Relaxed crystal structures

Pa3Ru7P4 (C2/m), relaxed in r2SCAN:
{"group": "C2/m", "cell": {"a": 15.044, "b": 3.958, "c": 9.065, "beta": 125.1}, "sites": [["Pa", "2a", 0, 0, 0], ["Pa", "4i", 0.327, 0, 0.3322], ["Ru", "2c", 0, 0, 0.5], ["Ru", "4i", 0.1641, 0, 0.4245], ["Ru", "4i", 0.2994, 0, 0.9454], ["Ru", "4i", 0.4965, 0, 0.7301], ["P", "4i", 0.1123, 0, 0.8355], ["P", "4i", 0.3362, 0, 0.7222]]}

PaPt2Al (P63/mmc), relaxed in r2SCAN:
{"group": "P6_3/mmc", "cell": {"a": 4.376, "c": 9.12}, "sites": [["Pa", "2c", "1/3", "2/3", 0.25], ["Pt", "4f", "1/3", "2/3", 0.5837], ["Al", "2a", 0, 0, 0]]}

PaPt2Al (Fm-3m), relaxed in r2SCAN:
{"group": "Fm-3m", "cell": {"a": 6.715}, "sites": [["Pa", "4a", 0, 0, 0], ["Al", "4b", 0.5, 0.5, 0.5], ["Pt", "8c", 0.25, 0.25, 0.25]]}

PaHfCo2 (P21/m), relaxed in r2SCAN:
{"group": "P2_1/m", "cell": {"a": 5.483, "b": 3.762, "c": 6.87, "beta": 108.16}, "sites": [["Pa", "2e", 0.2452, 0.25, 0.1866], ["Hf", "2e", 0.2099, 0.25, 0.6729], ["Co", "2e", 0.6833, 0.25, 0.5519], ["Co", "2e", 0.6825, 0.25, 0.0391]]}

PaHfCo2 (I4/mmm), relaxed in r2SCAN:
{"group": "I4/mmm", "cell": {"a": 4.473, "c": 6.965}, "sites": [["Pa", "2a", 0, 0, 0], ["Hf", "2b", 0, 0, 0.5], ["Co", "4d", 0, 0.5, 0.25]]}

PaRhAl5 (P4/mmm), relaxed in r2SCAN:
{"group": "P4/mmm", "cell": {"a": 4.29, "c": 6.929}, "sites": [["Pa", "1a", 0, 0, 0], ["Rh", "1b", 0, 0, 0.5], ["Al", "1c", 0.5, 0.5, 0], ["Al", "4i", 0, 0.5, 0.3058]]}

PaZrTc2 (P21/m), relaxed in r2SCAN:
{"group": "P2_1/m", "cell": {"a": 5.302, "b": 4.634, "c": 6.697, "beta": 112.28}, "sites": [["Pa", "2e", 0.2003, 0.25, 0.1896], ["Zr", "2e", 0.2007, 0.25, 0.6762], ["Tc", "2e", 0.6648, 0.25, 0.5457], ["Tc", "2e", 0.7091, 0.25, 0.0446]]}
